Relaxed structures: Nb8Pd

In Nb8Pd, a fraction x of the Nb atoms was replaced by V. Every composition used one cell of 9 atoms with 8 of these sites, and the atoms and the lattice relaxed.

Nb8Pd (I4/mmm), relaxed in PBEsol (VASP):
{"group": "I4/mmm", "cell": {"a": 9.654, "c": 3.318}, "sites": [["Nb", "8h", 0.1668, 0.1668, 0.5], ["Nb", "8i", 0, 0.3306, 0], ["Pd", "2a", 0, 0, 0]]}

Nb8Pd (I4/mmm), relaxed in BEEF-vdW (VASP):
{"group": "I4/mmm", "cell": {"a": 9.788, "c": 3.367}, "sites": [["Nb", "8h", 0.1675, 0.1675, 0.5], ["Nb", "8i", 0, 0.3311, 0], ["Pd", "2a", 0, 0, 0]]}

Nb5V3Pd (Imm2), relaxed in PBEsol (VASP):
{"group": "Imm2", "cell": {"a": 3.202, "b": 9.344, "c": 9.431}, "sites": [["Nb", "2a", 0, 0, 0.6779], ["Nb", "4d", 0, 0.3302, 0.9956], ["Nb", "4d", 0, 0.3358, 0.6709], ["Pd", "2a", 0, 0, 0.9925], ["V", "2a", 0, 0, 0.3336], ["V", "4d", 0, 0.3286, 0.3316]]}

Nb5V3Pd (Imm2), relaxed in BEEF-vdW (VASP):
{"group": "Imm2", "cell": {"a": 3.249, "b": 9.474, "c": 9.567}, "sites": [["Nb", "2a", 0, 0, 0.6778], ["Nb", "4d", 0, 0.3308, 0.9953], ["Nb", "4d", 0, 0.3355, 0.6717], ["Pd", "2a", 0, 0, 0.9922], ["V", "2a", 0, 0, 0.3343], ["V", "4d", 0, 0.3275, 0.3308]]}

Nb3V5Pd (Imm2), relaxed in PBEsol (VASP):
{"group": "Imm2", "cell": {"a": 3.142, "b": 9.118, "c": 9.239}, "sites": [["Nb", "2a", 0, 0, 0.3304], ["Nb", "4d", 0, 0.3331, 0.3306], ["Pd", "2a", 0, 0, 0.0102], ["V", "2a", 0, 0, 0.6556], ["V", "4d", 0, 0.3221, 0.6653], ["V", "4d", 0, 0.3325, 0.006]]}

Nb3V5Pd (Imm2), relaxed in BEEF-vdW (VASP):
{"group": "Imm2", "cell": {"a": 3.185, "b": 9.248, "c": 9.377}, "sites": [["Nb", "2a", 0, 0, 0.3306], ["Nb", "4d", 0, 0.3329, 0.3303], ["Pd", "2a", 0, 0, 0.0108], ["V", "2a", 0, 0, 0.6546], ["V", "4d", 0, 0.3205, 0.6654], ["V", "4d", 0, 0.3331, 0.0063]]}

NbV7Pd (Imm2), relaxed in PBEsol (VASP):
{"group": "Imm2", "cell": {"a": 3.048, "b": 8.969, "c": 8.958}, "sites": [["Nb", "2a", 0, 0, 0.3316], ["Pd", "2a", 0, 0, 0], ["V", "2a", 0, 0, 0.6689], ["V", "4d", 0, 0.3196, 0.6669], ["V", "4d", 0, 0.3284, 0.0047], ["V", "4d", 0, 0.3338, 0.3282]]}

NbV7Pd (Imm2), relaxed in BEEF-vdW (VASP):
{"group": "Imm2", "cell": {"a": 3.093, "b": 9.098, "c": 9.083}, "sites": [["Nb", "2a", 0, 0, 0.6683], ["Pd", "2a", 0, 0, 0.9996], ["V", "2a", 0, 0, 0.3318], ["V", "4d", 0, 0.3182, 0.3326], ["V", "4d", 0, 0.3289, 0.9953], ["V", "4d", 0, 0.3334, 0.6722]]}

V8Pd (I4/mmm), relaxed in BEEF-vdW (VASP):
{"group": "I4/mmm", "cell": {"a": 8.959, "c": 3.062}, "sites": [["Pd", "2a", 0, 0, 0], ["V", "8h", 0.1723, 0.1723, 0.5], ["V", "8i", 0, 0.334, 0]]}
